Relaxed surfaces of KLiSi10O21 (P2/c)

Miller indices refer to the conventional cell with roughly a = 7.2 Å, b = 24.4 Å, c = 5.2 Å, beta = 102.7°. A slab's termination, or an adsorbate's site, needn't be the most stable one. Unless it was free, the lattice is the bulk crystal's, which may come from another functional.

A (110) slab (4 K, 4 Li, 84 O and 40 Si atoms), relaxed in r2SCAN+rVV10 with the first 86 atoms held:
132
Lattice="5.1834 0 0 -1.67 25.2511 0 0 0 32.4774" pbc="T T F"
O 2.922 24.272 12.068
O 0.327 23.791 12.204
Si 3.126 12.08 12.271
O 4.251 13.235 12.42
Si 1.478 24.903 12.416
O 1.651 12.651 12.588
O 0.548 4.462 12.735
O -1.41 21.848 12.697
Si -1.117 23.431 12.829
Li -0.287 16.447 12.915
Li 2.304 16.199 12.985
Si 3.133 9.215 13.071
O 3.139 2.933 13.165
O 3.426 10.799 13.203
O 0.366 19.995 13.312
Si 0.539 7.743 13.484
O 2.949 19.411 13.48
Si -1.109 20.566 13.629
O 1.689 8.855 13.696
O 4.279 8.374 13.831
O 1.103 17.477 13.895
O 3.139 0.113 13.957
Si 1.453 19.008 14.028
Si 0.536 4.87 14.292
O 0.806 6.457 14.422
O 3.695 15.831 14.358
O -1.122 23.833 14.388
Si 3.128 3.396 14.706
O 4.278 4.506 14.919
O 0.357 13.963 15.011
O 1.686 4.034 15.052
O 2.957 13.377 15.172
O -1.122 20.998 15.185
Si 4.045 14.593 15.269
Si 3.131 0.522 15.514
O 3.397 2.11 15.644
O 1.182 11.476 15.612
O 1.469 19.36 15.645
Si 1.483 13.055 15.74
Si -1.128 24.302 15.927
K -1.122 18.077 16.006
O 1.687 0.165 16.138
O 2.919 9.56 16.204
O 0.33 9.078 16.339
O 2.611 24.935 16.273
Si 1.475 10.193 16.55
K 1.469 16.418 16.472
Si -1.136 21.44 16.737
O 3.803 7.134 16.833
O 4.061 15.135 16.833
O -0.835 23.019 16.865
Si 4.069 8.721 16.964
Si 1.485 19.902 17.208
O 1.469 13.497 17.293
O 2.573 21.117 17.305
O 0.33 5.21 17.426
O -0.011 20.532 17.466
O 2.922 4.738 17.558
Si 4.073 5.848 17.771
O 1.211 2.787 18.055
O 1.469 10.662 18.09
O 1.835 18.664 18.12
Si 1.481 4.374 18.186
Si 4.077 15.487 18.449
O 4.061 9.131 18.52
O 2.922 0.87 18.646
O -0.757 17.018 18.582
O 0.327 0.389 18.782
Si 1.456 13.928 18.849
Si 1.478 1.5 18.993
O 2.581 15.084 18.998
O -0.019 14.5 19.165
O 4.061 6.311 19.313
O 2.104 23.696 19.275
Si 4.067 0.029 19.407
Li 3.226 18.295 19.493
Si 1.463 11.063 19.648
Li 0.634 18.048 19.562
O 1.469 4.782 19.742
O 1.756 12.647 19.78
O -1.304 21.844 19.89
Si 4.052 9.592 20.062
O 1.279 21.26 20.057
Si 2.405 22.415 20.206
O 0.019 10.704 20.273
O 2.609 10.222 20.409
K 3.094 14.115 7.045
O 0.459 14.07 7.679
O 1.952 12.035 8.436
O -0.656 11.79 8.51
Si 0.561 12.891 8.707
O 2.995 9.665 9.004
Si 3.161 11.272 9.177
O 4.529 7.63 9.612
O 1.938 7.335 9.693
Si 3.143 8.377 9.956
O 0.358 5.293 10.246
O 0.582 13.319 10.279
Si 0.55 6.894 10.375
O 3.155 11.574 10.746
O 1.948 3.292 10.838
O 4.543 2.941 10.942
Si 0.547 4.006 11.19
O 2.903 0.932 11.472
O 3.136 8.788 11.515
Si 3.135 2.53 11.606
O 0.551 7.281 11.939
Si 0.566 13.669 11.861
O 0.874 15.199 12.183
O -0.527 19.296 20.294
O 1.466 1.962 20.538
Si -0.219 20.825 20.616
Si 4.065 6.714 20.872
O 4.064 0.455 20.962
O 4.297 8.312 21.005
Si 1.47 5.238 21.287
O 2.657 6.303 21.535
O 0.069 5.952 21.639
O 2.376 22.921 21.731
Si 1.467 2.35 22.103
O 1.659 3.951 22.232
O -0.235 21.176 22.199
Si 4.057 0.867 22.521
O 0.079 1.909 22.784
O 2.671 1.614 22.865
Si 2.37 23.223 23.3
O 2.535 24.83 23.474
Si -0.214 21.604 23.77
O 3.578 22.46 24.041
O 1.002 22.705 23.968
O -0.112 20.425 24.798
K 2.437 20.38 25.433

A (100) slab (4 K, 4 Li, 84 O and 40 Si atoms), relaxed in r2SCAN+rVV10 with the first 54 atoms held:
132
Lattice="5.1834 0 0 0 24.3091 0 0 0 29.225" pbc="T T F"
Si 2.206 0.765 12.805
Si 2.209 3.75 12.805
Si 4.803 5.279 12.806
Si 4.796 8.253 12.811
Si 2.233 9.862 12.848
Si 4.825 14.447 12.848
Si 2.204 16.056 12.811
Si 2.212 19.031 12.806
Si 4.801 20.559 12.805
Si 4.798 23.544 12.805
O 0.765 0.245 13.311
O 0.765 4.263 13.31
O 3.359 4.763 13.31
O 3.321 8.718 13.27
O 0.738 9.325 13.267
O 3.329 14.984 13.267
O 0.729 15.592 13.27
O 0.768 19.546 13.31
O 3.357 20.046 13.31
O 3.356 24.064 13.311
O 2.476 2.258 13.36
O 5.096 6.768 13.361
O 2.583 11.3 13.39
O 5.175 13.009 13.39
O 2.505 17.541 13.361
O 5.067 22.051 13.36
Li 3.974 12.026 14.613
Li 1.383 12.283 14.613
O 0.182 11.3 15.835
O 2.773 13.009 15.835
O 2 0.245 15.914
O 0.29 2.258 15.865
O 2 4.263 15.915
O 4.589 4.763 15.915
O 2.852 6.768 15.864
O 0.26 17.541 15.864
O 1.997 19.546 15.915
O 4.592 20.046 15.915
O 2.881 22.051 15.865
O 4.592 24.064 15.914
O 4.627 8.718 15.955
O 2.027 9.325 15.958
O 4.619 14.984 15.958
O 2.036 15.592 15.955
Si 0.559 0.765 16.42
Si 0.556 3.75 16.42
Si 3.145 5.279 16.419
Si 3.153 8.253 16.414
Si 0.532 9.862 16.377
Si 3.123 14.447 16.377
Si 0.561 16.056 16.414
Si 0.553 19.031 16.419
Si 3.148 20.559 16.42
Si 3.151 23.544 16.42
Li 2.959 12.426 8.172
O 1.976 2.254 9.031
O 4.558 6.764 9.021
O 4.37 13.105 9.012
O 1.912 17.546 9.034
O 4.554 22.051 9.032
O 3.623 0.202 9.054
O 3.624 4.305 9.052
O 1.031 4.713 9.053
O 1.079 8.779 9.088
O 3.671 9.275 9.09
O 1.943 11.334 9.135
O 1.141 14.989 9.099
O 3.748 15.682 9.128
O 3.613 19.586 9.054
O 1.025 20.013 9.052
O 1.031 24.102 9.054
Si 2.207 0.758 9.583
Si 2.209 3.751 9.583
Si 4.799 5.271 9.582
Si 4.823 8.251 9.579
Si 2.211 9.851 9.57
Si 4.811 14.506 9.552
Si 2.252 16.071 9.587
Si 2.191 19.039 9.583
Si 4.788 20.555 9.583
Si 4.798 23.547 9.583
K 4.832 11.316 10.949
O 2.21 0.783 11.194
O 2.213 3.728 11.194
O 4.803 5.299 11.192
O 4.815 8.248 11.191
O 2.229 9.877 11.21
O 4.844 14.394 11.199
O 2.221 16.053 11.197
O 2.207 19.009 11.193
O 4.798 20.578 11.193
O 4.802 23.523 11.194
K 2.232 13.023 11.359
K 3.124 11.286 17.866
O 0.555 0.786 18.031
O 0.559 3.732 18.032
O 3.15 5.3 18.032
O 3.136 8.256 18.028
O 0.513 9.915 18.026
O 3.128 14.432 18.015
O 0.542 16.061 18.034
O 0.554 19.01 18.033
O 3.144 20.581 18.032
O 3.147 23.526 18.031
K 0.524 12.993 18.276
Si 0.559 0.762 19.642
Si 0.569 3.755 19.642
Si 3.165 5.27 19.642
Si 3.105 8.238 19.639
Si 0.534 16.058 19.646
Si 0.557 19.039 19.643
Si 3.148 20.558 19.642
Si 3.149 23.551 19.642
Si 0.546 9.803 19.673
Si 3.146 14.458 19.655
O 1.608 8.628 20.097
O 4.215 9.32 20.126
O 3.414 12.975 20.09
O 1.686 15.034 20.135
O 4.278 15.53 20.137
O 4.326 0.207 20.171
O 0.802 2.258 20.193
O 4.332 4.297 20.173
O 1.744 4.724 20.171
O 3.445 6.763 20.191
O 0.987 11.204 20.213
O 0.799 17.545 20.204
O 4.325 19.596 20.172
O 1.733 20.004 20.173
O 3.381 22.055 20.194
O 1.734 24.107 20.172
Li 2.398 11.883 21.053

A (10-2) slab (10 K, 10 Li, 210 O and 100 Si atoms), relaxed in r2SCAN+rVV10 with the first 108 atoms held:
330
Lattice="13.7888 0 0 0 24.3091 0 0 0 29.3378" pbc="T T F"
Si 5.821 0.765 12.327
Si 5.821 3.75 12.324
Si 12.714 5.279 12.321
Si 12.71 8.253 12.33
Si 5.775 9.862 12.306
Si 12.67 14.447 12.306
Si 5.816 16.056 12.33
Si 5.82 19.031 12.321
Si 12.715 20.559 12.324
Si 12.715 23.544 12.327
O 2.767 0.245 12.946
O 2.767 4.263 12.947
O 9.661 4.763 12.949
O 9.617 8.718 12.917
O 2.72 9.325 12.926
O 9.615 14.984 12.926
O 2.723 15.592 12.917
O 2.767 19.546 12.949
O 9.661 20.046 12.947
O 9.662 24.064 12.946
Li 11.035 12.026 13.385
Li 4.14 12.283 13.385
O 5.513 0.245 13.823
O 5.513 4.263 13.822
O 12.408 4.763 13.82
O 5.56 9.325 13.844
O 12.454 14.984 13.844
O 5.513 19.546 13.82
O 12.408 20.046 13.822
O 12.407 24.064 13.823
O 12.452 8.718 13.853
O 5.558 15.592 13.853
Si 2.459 0.765 14.442
Si 2.46 3.75 14.445
Si 9.355 5.279 14.448
Si 9.359 8.253 14.44
Si 2.464 16.056 14.44
Si 2.46 19.031 14.448
Si 9.354 20.559 14.445
Si 9.354 23.544 14.442
Si 2.505 9.862 14.464
Si 9.399 14.447 14.464
O 3.045 2.258 14.635
O 12.432 11.3 14.6
O 5.537 13.009 14.6
O 9.94 22.051 14.635
O 0.866 0.794 14.669
O 12.476 2.258 14.703
O 0.866 3.723 14.669
O 7.761 5.314 14.669
O 5.577 6.768 14.674
O 9.944 6.768 14.664
O 7.761 8.259 14.669
O 0.866 9.96 14.669
O 3.09 11.3 14.738
K 7.761 11.293 14.669
K 0.866 13.016 14.669
O 9.984 13.009 14.738
O 7.761 14.349 14.669
O 0.866 16.051 14.669
O 3.05 17.541 14.664
O 12.471 17.541 14.674
O 0.866 18.995 14.669
O 7.761 20.586 14.669
O 5.581 22.051 14.703
O 7.761 23.515 14.669
Si 13.062 0.765 14.896
Si 13.061 3.75 14.892
Si 6.167 5.279 14.89
Si 6.162 8.253 14.898
Si 13.016 9.862 14.874
Si 6.122 14.447 14.874
Si 13.057 16.056 14.898
Si 13.061 19.031 14.89
Si 6.167 20.559 14.892
Si 6.168 23.544 14.896
O 10.008 0.245 15.515
O 10.008 4.263 15.515
O 3.113 4.763 15.518
O 3.069 8.718 15.485
O 9.961 9.325 15.494
O 3.067 14.984 15.494
O 9.963 15.592 15.485
O 10.008 19.546 15.518
O 3.113 20.046 15.515
O 3.114 24.064 15.515
Li 4.487 12.026 15.953
Li 11.381 12.283 15.953
O 12.754 0.245 16.391
O 12.754 4.263 16.391
O 5.86 4.763 16.388
O 5.904 8.718 16.421
O 12.801 9.325 16.412
O 5.906 14.984 16.412
O 12.799 15.592 16.421
O 12.754 19.546 16.388
O 5.86 20.046 16.391
O 5.86 24.064 16.391
Si 9.7 0.765 17.011
Si 9.701 3.75 17.014
Si 2.807 5.279 17.016
Si 2.811 8.253 17.008
Si 9.746 9.862 17.032
Si 2.851 14.447 17.032
Si 9.705 16.056 17.008
Si 9.701 19.031 17.016
Si 2.806 20.559 17.014
Si 2.806 23.544 17.011
O 2.001 15.176 7.756
K 3.157 13.032 7.956
K 7.712 11.679 8.194
O 8.822 9.305 8.269
O 5.42 0.369 8.578
O 11.756 4.943 8.636
O 12.003 10.13 8.565
O 5.321 19.472 8.581
O 8.215 6.609 8.723
O 3.825 9.074 8.785
O 10.779 19.994 8.828
O 3.595 4.243 8.888
O 6.386 8.498 8.869
O 5.693 13.413 8.918
O 10.768 15.155 8.894
O 10.92 24.174 8.915
O 0.497 3.958 8.967
O 0.776 9.252 9.021
O 7.687 15.259 9.025
O 13.434 15.554 9.003
Si 1.285 15.748 8.99
O 7.885 23.56 8.969
O 6.393 4.704 9.126
Si 7.994 8.25 9.061
O 13.482 19.501 9.09
O 13.765 0.459 9.191
Li 10.266 9.956 9.183
O 1.449 17.442 9.212
O 7.793 20.44 9.192
Si 12.604 3.958 9.446
Si 7.863 5.239 9.385
Si 13.045 9.449 9.448
Si 6.186 23.645 9.423
O 12.101 2.341 9.461
Si 2.035 3.914 9.463
Si 2.403 9.506 9.531
O 11.781 17.558 9.515
Si 1.098 18.911 9.513
Si 6.078 20.462 9.483
O 5.797 22.066 9.482
Si 9.396 23.567 9.524
O 4.659 6.646 9.573
Si 4.982 8.244 9.641
Si 6.299 14.673 9.567
Si 9.285 14.912 9.602
Si 11.899 19.156 9.647
Si 9.332 20.483 9.596
Si 12.086 0.755 9.652
Si 1.409 0.869 9.699
Si 4.81 5.04 9.685
Si 12.015 15.955 9.656
O 2.122 2.267 9.786
O 2.437 11.025 9.925
O 9.755 22.029 9.983
O 9.109 13.412 10.079
O 8.948 4.521 10.288
O 1.947 15.208 10.404
O 2.109 19.79 10.355
O 2.287 24.07 10.388
O 9.266 0.429 10.608
O 2.123 5.028 10.611
O 2.449 8.284 10.583
O 9.393 16.157 10.62
O 9.418 19.216 10.636
O 8.387 8.249 10.66
Li 10.52 12.396 10.828
O 12.509 9.196 10.968
O 9.725 10.613 11.031
Li 3.713 11.864 11
O 5.57 15.118 10.951
O 12.551 4.238 11.123
O 5.654 20.091 11.148
O 5.835 24.036 11.124
O 12.169 0.27 11.212
O 5.003 4.664 11.242
O 5.253 8.761 11.182
O 12.175 15.585 11.246
O 12.092 19.571 11.212
Si 8.843 9.452 11.663
Si 8.953 3.854 11.833
K 0.601 11.528 11.801
Si 2.07 14.515 11.85
Si 2.085 20.503 11.851
O 2.715 21.987 11.905
Si 2.118 23.489 11.913
O 9.621 2.422 12.03
K 7.316 12.826 11.977
O 11.942 13.042 12.044
O 2.844 13.141 12.011
Si 8.951 0.921 12.063
O 5.201 2.26 12.141
O 7.375 3.901 12.066
O 12.064 6.785 12.08
Si 2.104 8.117 12.12
O 5.129 11.283 12.071
O 5.17 17.52 12.119
Si 8.973 18.898 12.123
O 12.139 22.053 12.129
Si 2.023 5.397 12.151
O 7.424 10.081 12.234
Si 9 16.216 12.155
O 0.521 20.591 12.159
O 0.538 23.468 12.166
O 0.53 8.213 12.297
O 0.502 14.202 12.283
O 7.421 16.031 12.267
O 7.421 18.728 12.371
O 7.446 1.15 12.523
O 0.501 5.591 12.507
O 2.782 6.749 12.573
O 9.632 17.553 12.731
O 12.783 6.756 16.607
O 5.845 17.56 16.765
O 8.126 18.718 16.831
O 1.181 23.16 16.815
O 1.206 5.582 16.966
O 8.097 16.096 17.041
O 1.206 8.278 17.071
O 8.124 10.108 17.054
O 1.203 14.228 17.103
O 8.089 0.841 17.172
O 10.277 2.256 17.209
O 8.106 3.718 17.179
Si 13.443 5.411 17.215
O 3.456 6.789 17.219
Si 13.416 8.093 17.183
Si 6.522 16.192 17.217
Si 6.604 18.912 17.187
O 3.425 22.049 17.197
O 5.783 11.168 17.327
O 10.474 11.267 17.294
O 3.498 13.026 17.267
O 10.351 17.524 17.258
O 1.252 20.408 17.271
O 12.795 21.888 17.308
Si 13.465 23.388 17.275
Si 6.509 0.821 17.424
O 5.911 2.322 17.432
K 1.311 11.483 17.361
Si 6.542 3.807 17.486
Si 6.557 9.794 17.487
K 8.025 12.781 17.536
Si 13.462 20.455 17.505
Si 13.573 14.857 17.674
O 10.323 4.738 18.126
O 10.241 8.724 18.092
O 3.623 19.645 18.096
O 10.247 24.039 18.125
O 2.792 0.274 18.214
O 2.973 4.218 18.19
O 3.374 15.548 18.156
O 9.864 20.071 18.215
Li 4.914 12.445 18.338
O 12.691 13.696 18.307
O 3.057 9.191 18.387
O 9.906 15.114 18.37
Li 11.896 11.913 18.51
O 12.997 5.093 18.702
O 13.022 8.153 18.718
O 0.24 16.061 18.677
O 6.503 19.282 18.727
O 13.15 23.88 18.73
O 6.178 16.025 18.754
O 6.68 9.101 18.934
O 6.34 0.239 18.95
O 6.518 4.52 18.983
O 13.468 19.788 19.05
O 13.306 10.897 19.259
O 12.661 2.28 19.355
O 6.19 13.284 19.413
O 6.505 22.042 19.552
Si 7.218 23.44 19.639
Si 13.084 3.826 19.742
Si 10.517 5.153 19.691
Si 10.401 8.354 19.682
Si 13.13 9.397 19.736
Si 3.645 16.065 19.697
Si 3.817 19.269 19.653
Si 10.329 23.554 19.686
Si 13.019 0.742 19.814
Si 7.529 5.398 19.824
O 10.635 6.751 19.823
Si 2.328 9.636 19.77
Si 6.224 14.803 19.807
O 3.968 17.663 19.765
Si 2.441 0.664 19.914
O 2.83 2.243 19.856
Si 2.549 3.847 19.855
Si 9.37 14.861 19.889
Si 6.592 20.395 19.875
Si 9.812 20.351 19.892
O 10.315 21.968 19.877
Si 0.764 19.07 19.953
O 0.834 3.869 20.146
O 7.177 6.867 20.126
O 8.65 23.85 20.147
O 8.934 4.808 20.247
Li 12.15 14.353 20.155
O 2.233 19.605 20.212
Si 7.342 8.561 20.347
O 8.981 8.755 20.334
O 0.94 9.05 20.313
O 7.851 15.057 20.316
Si 0.632 16.059 20.277
O 11.495 0.135 20.423
O 0.742 0.75 20.369
O 11.647 9.154 20.444
O 2.934 10.896 20.42
O 5.032 20.066 20.45
O 8.13 20.351 20.371
O 11.637 4.315 20.51
O 2.24 15.811 20.469
O 4.802 15.235 20.553
O 0.412 17.7 20.615
O 10.659 19.366 20.702
O 3.306 4.837 20.757
O 10.412 14.179 20.773
O 3.207 23.94 20.76
K 0.914 12.63 21.144
O 13.594 15.004 21.069
K 5.47 11.277 21.382
O 6.625 9.133 21.582

A (11-1) slab (6 K, 6 Li, 126 O and 60 Si atoms), relaxed in r2SCAN+rVV10 with the first 116 atoms held:
198
Lattice="7.6829 0 0 -2.3704 24.7423 0 0 0 32.6271" pbc="T T F"
O 4.18 18.551 12.078
O 5.312 7.485 12.309
O 2.963 8.712 12.508
O 1.778 22.459 12.769
Li -0.879 10.742 12.893
Si 4.393 14.841 12.906
Si 0.351 19.416 12.949
O -0.623 23.489 12.917
O 4.179 23.472 13.008
K 2.963 11.715 13.077
Si 5.577 3.821 13.172
Si 1.487 8.477 13.218
O 5.019 16.298 13.199
O -0.265 20.88 13.243
O 0.844 9.902 13.424
O 0.613 13.656 13.403
O 6.205 5.283 13.456
O 5.313 13.64 13.485
Si 4.391 17.762 13.47
Si 0.352 22.348 13.507
O 2.963 14.696 13.643
O 1.747 2.694 13.665
Si 5.578 6.746 13.717
O 6.549 2.677 13.757
O 4.148 3.718 13.907
O 2.963 17.589 14.191
O 0.562 18.63 14.341
Si 1.533 14.562 14.381
O 5.364 18.613 14.433
O 4.148 6.611 14.455
Si 2.72 3.545 14.628
O 1.798 7.667 14.613
O 0.906 16.024 14.642
Si 4.389 23.701 14.591
O 6.498 7.651 14.695
O 6.267 11.405 14.674
O 7.376 0.427 14.855
O 2.092 5.009 14.899
Si 5.624 12.83 14.88
Si 1.534 17.486 14.926
K 4.148 9.593 15.021
Si 6.76 1.891 15.15
O 0.562 22.578 15.091
Si 2.718 6.466 15.192
Li 0.307 10.565 15.205
O 5.364 22.561 15.181
O 2.963 23.59 15.329
O 4.148 12.595 15.59
O 1.799 13.822 15.789
O 5.333 1.726 15.875
O -1.186 13.81 15.854
O 2.932 2.756 16.021
O 2.029 11.152 16.007
Si 5.575 18.834 16.017
O 0.052 2.738 16.117
Si 1.537 23.423 16.057
O 3.291 0.144 16.349
Si 6.809 7.895 16.29
Si 2.672 12.553 16.337
O -1.492 20.304 16.278
O 1.746 17.71 16.51
Si 3.906 1.614 16.61
O -0.231 9.296 16.62
O -1.133 17.692 16.606
Si 5.574 21.768 16.57
O -0.001 6.626 16.838
O 2.984 6.639 16.773
O 4.148 18.723 16.752
O 5.333 7.853 17.037
O 4.148 21.6 17.298
Li 1.492 9.883 17.422
Si -0.92 13.982 17.435
O 1.747 22.63 17.446
Si 2.721 18.557 17.477
O -1.134 22.613 17.537
K 5.333 10.856 17.606
Si 0.264 2.963 17.701
Si 3.857 7.619 17.747
O -0.293 15.439 17.728
O 2.106 20.021 17.772
O 2.983 12.797 17.932
O 0.892 4.424 17.985
O 3.215 9.043 17.953
O 0 12.782 18.014
Si -0.921 16.903 17.999
Si 2.722 21.49 18.036
O 4.118 1.836 18.194
Si 0.265 5.887 18.246
O 5.333 13.837 18.172
O 1.237 1.818 18.286
O 6.518 2.859 18.436
O 5.333 16.73 18.72
Si 3.904 13.703 18.91
O 2.932 17.771 18.87
O 6.518 5.752 18.984
O 0.051 17.754 18.962
O 4.169 6.808 19.142
Si -0.924 22.842 19.12
Si 5.09 2.686 19.157
O 1.185 6.792 19.224
O 0.954 10.546 19.203
O 3.277 15.165 19.171
O 4.462 4.151 19.428
Si 0.311 11.971 19.409
O -0.307 24.311 19.384
K 6.518 8.734 19.55
Si 3.905 16.627 19.455
O 2.932 21.719 19.62
Si 1.448 1.032 19.679
Si 5.089 5.607 19.721
Li 2.677 9.706 19.734
O 0.051 21.702 19.71
O 5.333 22.731 19.858
O 6.518 11.736 20.119
O 4.169 12.963 20.318
O 5.302 1.898 20.55
K -0.073 8.708 7.585
O 3.526 6.402 8.281
O 2.285 8.808 8.262
O 1.478 4.447 8.88
Si 3.05 7.784 9.114
Si 2.851 5.255 9.215
O 6.688 3.333 9.464
O 4.035 4.234 9.591
O 4.562 1.656 9.829
O -0.177 7.872 9.822
Si 5.166 3.15 10.091
Si 0.385 4.004 10.058
O 4.16 8.386 10.144
O 2.211 6.574 10.21
O 3.7 12.195 10.346
O 0.111 24.426 10.434
Si 3.181 13.633 10.509
Li 5.365 11.369 10.736
O 5.353 23.261 10.747
Si 3.83 0.519 10.794
O -0.022 5.356 10.836
Si 0.524 6.889 10.778
O 1.602 13.81 10.97
O 2.623 24.134 11.007
O 1.306 3.132 11.065
O 4.112 14.684 11.304
O -0.71 12.335 11.396
O 3.691 21.356 11.432
Si -1.2 24.084 11.461
O 5.382 3.526 11.628
Si 4.409 8.712 11.719
Si 0.379 13.291 11.865
O -0.414 18.547 11.903
Si 3.338 19.918 11.945
Si 3.131 22.92 11.942
O 0.704 0.837 11.992
O 3.292 1.487 12.016
O 5.096 10.122 12.044
Si 1.746 2.031 12.189
O 0.714 7.382 12.313
O 1.911 19.693 12.443
O 7.571 0.755 20.184
O 1.085 13.067 20.314
Si 0.052 18.417 20.439
O 4.386 10.326 20.583
O -1.494 18.961 20.611
O 1.094 19.611 20.635
Si 6.144 0.53 20.682
O 2.213 1.902 20.724
Si 3.98 22.27 20.685
Si 1.42 7.157 20.762
Si 5.073 11.736 20.908
O 4.099 16.922 20.999
O 2.509 8.113 21.231
Si 0.628 21.107 21.166
O 3.42 23.835 21.195
O 5.369 5.765 21.323
O 0.493 17.317 21.562
O 4.488 21.056 21.62
O 0.197 6.638 21.657
Si 1.275 13.56 21.849
O 1.821 15.092 21.792
Si 5.651 19.929 21.833
Li 4.116 9.079 21.892
O 1.758 21.929 21.881
Si 6.3 6.815 22.118
O -0.682 20.765 22.193
O 5.781 8.253 22.281
O -0.412 13.875 22.417
O 5.322 12.063 22.483
Si 4.316 17.299 22.536
Si 1.414 16.444 22.569
O 1.975 12.577 22.805
O 4.919 18.792 22.798
O 5.446 16.214 23.036
O 2.793 17.115 23.163
Si -1.052 15.193 23.412
Si 6.432 12.665 23.513
O 0.321 16.001 23.747
O 5.955 14.046 24.346
O -0.487 11.64 24.365
K 1.871 11.74 25.042
